Relaxed structures from a DFT study of the reaction SiH2* → SiH* + H* (decomposition of an adsorbed fragment; the group's H moves to a surface Ge atom that is two bonds from its site) bridging the two atoms of one dimer (Ge and Ge) on otherwise clean Ge(001)-2×1, strained by +1.5% in its plane

They can include metastable forms and reference structures, such as a clean host or a free molecule. Learned potentials proposed many of the starting structures, and made any amorphous part.

A slab (Ge112H36Si), relaxed in r2SCAN+rVV10 with the first 64 atoms held:
149
Lattice="16.241 0 0 0 16.241 0 0 0 25" pbc="T T F"
H 2.03 0.848 6
H 6.09 0.848 6
H 10.151 0.848 6
H 14.211 0.848 6
H 2.03 3.212 6
H 6.09 3.212 6
H 10.151 3.212 6
H 14.211 3.212 6
H 2.03 4.908 6
H 6.09 4.908 6
H 10.151 4.908 6
H 14.211 4.908 6
H 2.03 7.272 6
H 6.09 7.272 6
H 10.151 7.272 6
H 14.211 7.272 6
H 2.03 8.969 6
H 6.09 8.969 6
H 10.151 8.969 6
H 14.211 8.969 6
H 2.03 11.333 6
H 6.09 11.333 6
H 10.151 11.333 6
H 14.211 11.333 6
H 2.03 13.029 6
H 6.09 13.029 6
H 10.151 13.029 6
H 14.211 13.029 6
H 2.03 15.393 6
H 6.09 15.393 6
H 10.151 15.393 6
H 14.211 15.393 6
Ge 2.03 2.03 6.987
Ge 6.09 2.03 6.987
Ge 10.151 2.03 6.987
Ge 14.211 2.03 6.987
Ge 2.03 6.09 6.987
Ge 6.09 6.09 6.987
Ge 10.151 6.09 6.987
Ge 14.211 6.09 6.987
Ge 2.03 10.151 6.987
Ge 6.09 10.151 6.987
Ge 10.151 10.151 6.987
Ge 14.211 10.151 6.987
Ge 2.03 14.211 6.987
Ge 6.09 14.211 6.987
Ge 10.151 14.211 6.987
Ge 14.211 14.211 6.987
Ge 0 2.03 8.387
Ge 4.06 2.03 8.387
Ge 8.12 2.03 8.387
Ge 12.181 2.03 8.387
Ge 0 6.09 8.387
Ge 4.06 6.09 8.387
Ge 8.12 6.09 8.387
Ge 12.181 6.09 8.387
Ge 0 10.151 8.387
Ge 4.06 10.151 8.387
Ge 8.12 10.151 8.387
Ge 12.181 10.151 8.387
Ge 0 14.211 8.387
Ge 4.06 14.211 8.387
Ge 8.12 14.211 8.387
Ge 12.181 14.211 8.387
Ge 4.079 -0.001 9.787
Ge 8.061 0.001 9.78
Ge 12.196 0.003 9.779
Ge 16.182 0.001 9.776
Ge 4.119 4.059 9.776
Ge 8.105 4.055 9.775
Ge 12.24 4.057 9.777
Ge 16.225 4.061 9.786
Ge 4.077 8.121 9.788
Ge 8.081 8.121 9.786
Ge 12.194 8.118 9.784
Ge 16.178 8.12 9.781
Ge 4.12 12.182 9.778
Ge 8.1 12.185 9.773
Ge 12.23 12.182 9.775
Ge 16.227 12.181 9.785
Ge 2.064 4.059 11.083
Ge 10.177 4.054 11.072
Ge 1.995 8.12 11.084
Ge 10.135 8.12 11.106
Ge 2.065 12.182 11.085
Ge 10.167 12.189 11.07
Ge 1.996 16.239 11.081
Ge 10.123 16.239 11.079
Ge 14.185 0.007 11.268
Ge 6.117 4.049 11.266
Ge 14.233 4.063 11.28
Ge 6.079 8.125 11.273
Ge 14.181 8.115 11.279
Ge 6.115 12.192 11.271
Ge 14.227 12.179 11.266
Ge 6.07 16.234 11.284
Ge 10.151 2.029 12.448
Ge 10.185 6.067 12.443
Ge 10.152 10.167 12.428
Ge 10.115 14.218 12.427
Ge 2.031 2.028 12.452
Ge 2.029 6.089 12.456
Ge 2.03 10.151 12.456
Ge 2.031 14.213 12.458
Ge 6.086 2.028 12.729
Ge 14.217 2.03 12.727
Ge 6.074 6.084 12.705
Ge 14.198 6.085 12.74
Ge 6.085 10.159 12.717
Ge 14.216 10.155 12.72
Ge 6.107 14.211 12.742
Ge 14.226 14.214 12.706
Ge 0.101 1.904 14.045
Ge 8.216 1.878 14.044
Ge 3.96 2.154 14.045
Ge 12.088 2.17 14.043
Ge 3.962 5.965 14.047
Ge 12.054 5.964 14.037
Ge 8.221 6.08 13.987
Ge 0.092 6.214 14.044
Ge 0.095 10.027 14.047
Ge 8.247 10.191 13.971
Ge 12.055 10.179 13.976
Ge 3.965 10.281 14.046
Ge 3.97 14.086 14.044
Ge 12.074 14.192 13.974
Ge 0.098 14.337 14.049
Ge 8.256 14.303 14.031
Ge 11.124 0.05 14.818
Ge 9.176 3.988 14.847
Ge 0.996 4.062 14.817
Ge 3.071 8.124 14.819
Ge 0.995 12.18 14.819
Ge 3.066 16.238 14.819
Ge 8.887 8.133 15.143
Ge 11.474 8.095 15.126
Ge 8.866 12.224 15.217
Ge 11.366 12.19 15.231
Ge 0.663 0.002 15.637
Ge 3.398 4.059 15.634
Ge 11.568 4.062 15.639
Ge 0.665 8.118 15.629
Ge 3.396 12.185 15.634
Ge 8.741 16.213 15.625
H 8.387 12.18 16.679
H 11.91 12.215 16.67
Si 10.191 8.147 17.116
H 10.174 9.401 17.911
H 10.175 6.946 17.988

A slab (Ge112H34Si), relaxed in r2SCAN+rVV10 with the first 64 atoms held:
147
Lattice="16.241 0 0 0 16.241 0 0 0 25" pbc="T T F"
H 2.03 0.848 6
H 6.09 0.848 6
H 10.151 0.848 6
H 14.211 0.848 6
H 2.03 3.212 6
H 6.09 3.212 6
H 10.151 3.212 6
H 14.211 3.212 6
H 2.03 4.908 6
H 6.09 4.908 6
H 10.151 4.908 6
H 14.211 4.908 6
H 2.03 7.272 6
H 6.09 7.272 6
H 10.151 7.272 6
H 14.211 7.272 6
H 2.03 8.969 6
H 6.09 8.969 6
H 10.151 8.969 6
H 14.211 8.969 6
H 2.03 11.333 6
H 6.09 11.333 6
H 10.151 11.333 6
H 14.211 11.333 6
H 2.03 13.029 6
H 6.09 13.029 6
H 10.151 13.029 6
H 14.211 13.029 6
H 2.03 15.393 6
H 6.09 15.393 6
H 10.151 15.393 6
H 14.211 15.393 6
Ge 2.03 2.03 6.987
Ge 6.09 2.03 6.987
Ge 10.151 2.03 6.987
Ge 14.211 2.03 6.987
Ge 2.03 6.09 6.987
Ge 6.09 6.09 6.987
Ge 10.151 6.09 6.987
Ge 14.211 6.09 6.987
Ge 2.03 10.151 6.987
Ge 6.09 10.151 6.987
Ge 10.151 10.151 6.987
Ge 14.211 10.151 6.987
Ge 2.03 14.211 6.987
Ge 6.09 14.211 6.987
Ge 10.151 14.211 6.987
Ge 14.211 14.211 6.987
Ge 0 2.03 8.387
Ge 4.06 2.03 8.387
Ge 8.12 2.03 8.387
Ge 12.181 2.03 8.387
Ge 0 6.09 8.387
Ge 4.06 6.09 8.387
Ge 8.12 6.09 8.387
Ge 12.181 6.09 8.387
Ge 0 10.151 8.387
Ge 4.06 10.151 8.387
Ge 8.12 10.151 8.387
Ge 12.181 10.151 8.387
Ge 0 14.211 8.387
Ge 4.06 14.211 8.387
Ge 8.12 14.211 8.387
Ge 12.181 14.211 8.387
Ge 8.061 -0.001 9.785
Ge 12.192 0.002 9.785
Ge 4.113 4.055 9.766
Ge 8.106 4.069 9.791
Ge 12.235 4.069 9.791
Ge 16.231 4.056 9.774
Ge 4.072 8.121 9.779
Ge 8.069 8.12 9.778
Ge 12.205 8.117 9.777
Ge 16.18 8.12 9.775
Ge 4.122 12.184 9.773
Ge 8.11 12.181 9.788
Ge 12.235 12.177 9.786
Ge 16.229 12.183 9.781
Ge 4.078 16.239 9.789
Ge 16.173 16.239 9.779
Ge 2.063 4.055 11.077
Ge 10.176 4.075 11.122
Ge 1.995 8.122 11.079
Ge 10.135 8.142 11.078
Ge 2.068 12.184 11.078
Ge 10.179 12.209 11.105
Ge 1.992 16.236 11.077
Ge 10.12 16.238 11.09
Ge 6.102 4.031 11.252
Ge 14.247 4.035 11.26
Ge 6.067 8.126 11.259
Ge 14.189 8.119 11.271
Ge 6.11 12.2 11.265
Ge 14.24 12.188 11.266
Ge 6.068 16.223 11.286
Ge 14.18 16.226 11.276
Ge 2.029 2.026 12.449
Ge 2.027 6.088 12.442
Ge 10.166 10.144 12.448
Ge 10.154 2.031 12.466
Ge 10.171 6.156 12.494
Ge 2.028 10.152 12.45
Ge 2.028 14.21 12.457
Ge 10.122 14.233 12.484
Ge 6.086 2.018 12.727
Ge 14.212 2.014 12.72
Ge 6.031 6.069 12.661
Ge 14.244 6.062 12.686
Ge 6.073 10.163 12.693
Ge 14.207 10.16 12.702
Ge 14.184 14.203 12.736
Ge 6.119 14.204 12.755
Ge 0.095 1.892 14.038
Ge 3.958 2.143 14.039
Ge 12.088 2.114 14.039
Ge 12.142 5.938 14.014
Ge 3.949 5.957 14.035
Ge 8.133 6.058 13.981
Ge 0.102 6.202 14.029
Ge 0.086 10.028 14.028
Ge 3.964 10.283 14.039
Ge 8.215 10.255 13.959
Ge 12.083 10.324 14.006
Ge 3.972 14.077 14.039
Ge 0.083 14.329 14.035
Ge 8.207 1.848 14.053
Ge 12.065 14.038 14.069
Ge 8.254 14.255 14.067
Ge 0.995 4.045 14.806
Ge 9.163 3.972 14.815
Ge 3.066 8.124 14.797
Ge 0.988 12.179 14.81
Ge 3.062 16.225 14.811
Ge 11.17 16.197 14.803
Ge 11.684 8.135 15.022
Ge 8.706 8.157 15.12
Ge 8.979 12.208 15.265
Ge 3.397 4.05 15.626
Ge 11.552 4.039 15.597
Ge 0.66 8.117 15.61
Ge 3.391 12.182 15.63
Ge 0.66 16.229 15.624
Ge 8.781 16.191 15.617
Ge 11.529 12.146 15.689
H 8.259 12.13 16.629
H 10.181 6.365 16.911
Si 10.233 7.878 16.854

A slab (Ge112H34Si), relaxed in r2SCAN+rVV10 with the first 64 atoms held:
147
Lattice="16.241 0 0 0 16.241 0 0 0 25" pbc="T T F"
H 2.03 0.848 6
H 6.09 0.848 6
H 10.151 0.848 6
H 14.211 0.848 6
H 2.03 3.212 6
H 6.09 3.212 6
H 10.151 3.212 6
H 14.211 3.212 6
H 2.03 4.908 6
H 6.09 4.908 6
H 10.151 4.908 6
H 14.211 4.908 6
H 2.03 7.272 6
H 6.09 7.272 6
H 10.151 7.272 6
H 14.211 7.272 6
H 2.03 8.969 6
H 6.09 8.969 6
H 10.151 8.969 6
H 14.211 8.969 6
H 2.03 11.333 6
H 6.09 11.333 6
H 10.151 11.333 6
H 14.211 11.333 6
H 2.03 13.029 6
H 6.09 13.029 6
H 10.151 13.029 6
H 14.211 13.029 6
H 2.03 15.393 6
H 6.09 15.393 6
H 10.151 15.393 6
H 14.211 15.393 6
Ge 2.03 2.03 6.987
Ge 6.09 2.03 6.987
Ge 10.151 2.03 6.987
Ge 14.211 2.03 6.987
Ge 2.03 6.09 6.987
Ge 6.09 6.09 6.987
Ge 10.151 6.09 6.987
Ge 14.211 6.09 6.987
Ge 2.03 10.151 6.987
Ge 6.09 10.151 6.987
Ge 10.151 10.151 6.987
Ge 14.211 10.151 6.987
Ge 2.03 14.211 6.987
Ge 6.09 14.211 6.987
Ge 10.151 14.211 6.987
Ge 14.211 14.211 6.987
Ge 0 2.03 8.387
Ge 4.06 2.03 8.387
Ge 8.12 2.03 8.387
Ge 12.181 2.03 8.387
Ge 0 6.09 8.387
Ge 4.06 6.09 8.387
Ge 8.12 6.09 8.387
Ge 12.181 6.09 8.387
Ge 0 10.151 8.387
Ge 4.06 10.151 8.387
Ge 8.12 10.151 8.387
Ge 12.181 10.151 8.387
Ge 0 14.211 8.387
Ge 4.06 14.211 8.387
Ge 8.12 14.211 8.387
Ge 12.181 14.211 8.387
Ge 4.079 0 9.786
Ge 8.062 0 9.782
Ge 12.194 0.002 9.781
Ge 16.179 0 9.776
Ge 4.119 4.058 9.772
Ge 8.107 4.061 9.783
Ge 12.236 4.062 9.784
Ge 16.226 4.059 9.782
Ge 4.075 8.12 9.783
Ge 8.076 8.122 9.785
Ge 12.196 8.118 9.783
Ge 16.18 8.119 9.776
Ge 4.122 12.182 9.776
Ge 8.103 12.183 9.78
Ge 12.229 12.18 9.78
Ge 16.227 12.182 9.783
Ge 1.995 -0.001 11.078
Ge 10.124 0.003 11.086
Ge 2.065 4.059 11.078
Ge 10.177 4.071 11.097
Ge 1.995 8.12 11.08
Ge 10.136 8.124 11.103
Ge 2.066 12.182 11.08
Ge 10.171 12.191 11.088
Ge 14.183 0.003 11.269
Ge 6.112 4.047 11.262
Ge 14.238 4.054 11.271
Ge 6.071 8.123 11.267
Ge 14.187 8.108 11.271
Ge 6.114 12.192 11.271
Ge 14.23 12.179 11.265
Ge 6.068 16.236 11.282
Ge 2.031 2.029 12.449
Ge 10.105 14.218 12.449
Ge 10.151 2.035 12.457
Ge 2.029 6.089 12.45
Ge 10.183 6.108 12.484
Ge 2.029 10.151 12.451
Ge 10.137 10.158 12.45
Ge 2.03 14.212 12.453
Ge 6.09 2.029 12.727
Ge 14.211 2.027 12.725
Ge 6.066 6.08 12.693
Ge 14.21 6.074 12.721
Ge 14.22 10.149 12.705
Ge 6.079 10.155 12.708
Ge 6.104 14.213 12.74
Ge 14.219 14.21 12.71
Ge 0.098 1.902 14.038
Ge 8.216 1.888 14.048
Ge 3.962 2.152 14.039
Ge 12.087 2.166 14.046
Ge 3.961 5.961 14.039
Ge 12.095 5.974 14.046
Ge 8.184 6.11 14.007
Ge 0.094 6.209 14.033
Ge 0.094 10.021 14.038
Ge 8.216 10.174 13.988
Ge 12.08 10.159 13.984
Ge 3.963 10.277 14.04
Ge 3.967 14.084 14.038
Ge 12.08 14.161 14.002
Ge 0.095 14.334 14.042
Ge 8.238 14.304 14.043
Ge 11.139 0.035 14.815
Ge 9.164 4.013 14.837
Ge 0.996 4.057 14.808
Ge 3.066 8.119 14.807
Ge 0.991 12.177 14.809
Ge 3.065 16.236 14.81
Ge 11.584 8.096 15.192
Ge 8.846 12.214 15.212
Ge 8.775 8.147 15.258
Ge 11.373 12.156 15.286
Ge 0.662 -0.001 15.628
Ge 3.398 4.056 15.628
Ge 11.553 4.07 15.633
Ge 0.661 8.113 15.622
Ge 3.393 12.182 15.626
Ge 8.752 16.22 15.624
H 8.345 12.169 16.667
Si 10.214 8.124 17.147
H 10.189 6.607 17.247
